Relaxed surfaces of Sr2CeO4 (Pbam)

Miller indices refer to the conventional cell with roughly a = 6.1 Å, b = 10.3 Å, c = 3.6 Å. A slab's termination, or an adsorbate's site, needn't be the most stable one. Unless it was free, the lattice is the bulk crystal's, which may come from another functional.

A (010) slab with H added as an adsorbate (4 Ce, 1 H, 16 O and 8 Sr atoms, net moment 0.6 μB), relaxed in r2SCAN with the first 10 atoms held:
29
Lattice="3.6169 6.1185 0 -3.6169 6.1185 0 0 0 24.7617" pbc="T T F"
O -1.811 8.017 6.705
O 1.806 8.017 6.705
Sr -0.002 0.494 6.895
Sr -0.002 6.613 6.895
O -0.002 4.543 8.135
O -0.002 10.661 8.135
Ce -1.811 3.107 8.498
Ce 1.806 3.107 8.498
O -0.002 1.73 9.055
O -0.002 7.849 9.055
Sr -0.005 5.745 10.413
Sr -0.006 11.82 10.472
O -1.794 3.936 10.558
O 1.791 3.934 10.558
Sr -0.005 2.657 11.716
O -1.848 6.964 11.802
O 1.844 6.964 11.803
Sr -0.005 8.725 11.83
O -0.001 10.789 13.275
O -0.002 4.53 13.382
Ce -1.754 5.958 13.785
Ce 1.752 5.956 13.788
O -0.002 7.431 14.167
O -0.003 1.243 14.851
Sr 0.002 9.508 15.402
H 0.004 0.604 15.583
Sr -0.004 3.575 15.693
O -1.87 4.849 15.697
O 1.868 4.838 15.697

A (010) slab with H added as an adsorbate (4 Ce, 1 H, 16 O and 8 Sr atoms), relaxed in r2SCAN with the first 10 atoms held:
29
Lattice="3.6169 6.1185 0 -3.6169 6.1185 0 0 0 24.7617" pbc="T T F"
O -1.811 8.017 6.705
O 1.806 8.017 6.705
Sr -0.002 0.494 6.895
Sr -0.002 6.613 6.895
O -0.002 4.543 8.135
O -0.002 10.661 8.135
Ce -1.811 3.107 8.498
Ce 1.806 3.107 8.498
O -0.002 1.73 9.055
O -0.002 7.849 9.055
Sr 0.004 5.723 10.444
Sr -0.009 11.841 10.444
O -1.811 3.933 10.534
O 1.806 3.929 10.546
O -1.811 6.992 11.719
Sr -0.02 2.645 11.799
O 1.806 6.945 11.767
Sr 0.015 8.764 11.8
O -0.07 4.681 13.329
O 0.065 10.799 13.33
Ce -1.811 6.168 13.716
Ce 1.806 6.081 13.815
O 0.002 1.415 14.204
O -0.007 7.534 14.206
Sr -0.014 3.457 15.403
Sr 0.01 9.577 15.405
O 1.805 4.766 15.662
O -1.81 4.897 16.102
H -1.794 5.553 16.8

A (010) slab (4 Ce, 16 O and 8 Sr atoms), relaxed in r2SCAN with the first 10 atoms held:
28
Lattice="3.6169 6.1185 0 -3.6169 6.1185 0 0 0 24.7617" pbc="T T F"
O -1.811 8.017 6.705
O 1.806 8.017 6.705
Sr -0.002 0.494 6.895
Sr -0.002 6.613 6.895
O -0.002 4.543 8.135
O -0.002 10.661 8.135
Ce -1.811 3.107 8.498
Ce 1.806 3.107 8.498
O -0.002 1.73 9.055
O -0.002 7.849 9.055
O -1.811 3.929 10.52
O 1.807 3.929 10.52
Sr -0.002 5.723 10.468
Sr -0.002 11.841 10.467
O -1.81 6.988 11.742
O 1.806 6.988 11.741
Sr -0.002 2.663 11.794
Sr -0.002 8.781 11.795
O -0.002 4.788 13.207
O -0.003 10.907 13.208
Ce -1.811 6.166 13.765
Ce 1.806 6.165 13.765
O -0.002 1.484 14.128
O -0.002 7.601 14.128
Sr -0.003 3.554 15.369
Sr -0.002 9.672 15.369
O -1.811 4.96 15.557
O 1.806 4.956 15.557
